Relaxed crystal structures

TiTe2 (P63mc), relaxed in r2SCAN+rVV10:
{"group": "P6_3mc", "cell": {"a": 3.771, "c": 13.559}, "sites": [["Ti", "2b", "1/3", "2/3", 0], ["Te", "2a", 0, 0, 0.1264], ["Te", "2b", "1/3", "2/3", 0.3745]]}

TaTe2 (R3m), relaxed in r2SCAN+rVV10:
{"group": "R3m", "cell": {"a": 3.687, "c": 21.076}, "sites": [["Ta", "3a", 0, 0, 0], ["Te", "3a", 0, 0, 0.2473], ["Te", "3a", 0, 0, 0.4197]]}

GeTe2 (P63mc), relaxed in r2SCAN+rVV10:
{"group": "P6_3mc", "cell": {"a": 4.055, "c": 11.47}, "sites": [["Ge", "2b", "1/3", "2/3", 0], ["Te", "2a", 0, 0, 0.1485], ["Te", "2b", "1/3", "2/3", 0.3599]]}

SiTe2 (P63mc), relaxed in r2SCAN+rVV10:
{"group": "P6_3mc", "cell": {"a": 3.789, "c": 13.426}, "sites": [["Si", "2b", "1/3", "2/3", 0], ["Te", "2a", 0, 0, 0.1198], ["Te", "2b", "1/3", "2/3", 0.3804]]}

TiTe2 (P-3c1), relaxed in r2SCAN+rVV10:
{"group": "P-3c1", "cell": {"a": 9.969, "c": 14.135}, "sites": [["Ti", "2b", 0, 0, 0], ["Ti", "12g", 0.142, 0.4294, -0.0009], ["Te", "4d", "1/3", "2/3", 0.1212], ["Te", "12g", 0.1892, 0.2398, 0.1199], ["Te", "12g", 0.4759, 0.0959, 0.1217]]}

ZrTe2 (P-3c1), relaxed in r2SCAN+rVV10:
{"group": "P-3c1", "cell": {"a": 10.565, "c": 14.253}, "sites": [["Zr", "2b", 0, 0, 0], ["Zr", "12g", 0.1422, 0.4295, -0.0009], ["Te", "4d", "1/3", "2/3", 0.1245], ["Te", "12g", 0.1894, 0.2397, 0.1229], ["Te", "12g", 0.476, 0.0958, 0.1249]]}

TiTe2 (P-3c1), relaxed in r2SCAN+rVV10:
{"group": "P-3c1", "cell": {"a": 13.593, "c": 14.127}, "sites": [["Ti", "2b", 0, 0, 0], ["Ti", "12g", 0.0773, 0.3078, -0.0008], ["Ti", "12g", 0.1546, 0.6165, 0.0003], ["Te", "4d", "2/3", "1/3", 0.1219], ["Te", "12g", 0.1274, 0.18, 0.1208], ["Te", "12g", 0.2053, 0.4875, 0.1214], ["Te", "12g", 0.3581, 0.1017, 0.1214], ["Te", "12g", 0.4367, 0.41, 0.1195]]}

TiTe2 (R-3m), relaxed in r2SCAN+rVV10:
{"group": "R-3m", "cell": {"a": 3.766, "c": 20.709}, "sites": [["Ti", "3a", 0, 0, 0], ["Te", "6c", 0, 0, 0.2507]]}

ZrTe2 (P63mc), relaxed in r2SCAN+rVV10:
{"group": "P6_3mc", "cell": {"a": 3.99, "c": 13.759}, "sites": [["Zr", "2b", "1/3", "2/3", 0], ["Te", "2a", 0, 0, 0.1291], ["Te", "2b", "1/3", "2/3", 0.3717]]}

ZrTe2 (P63mc), relaxed in r2SCAN+rVV10:
{"group": "P6_3mc", "cell": {"a": 3.99, "c": 27.244}, "sites": [["Zr", "2b", "1/3", "2/3", 0], ["Zr", "2b", "1/3", "2/3", 0.2473], ["Te", "2a", 0, 0, 0.065], ["Te", "2a", 0, 0, 0.3126], ["Te", "2b", "1/3", "2/3", 0.4351], ["Te", "2b", "1/3", "2/3", 0.6825]]}
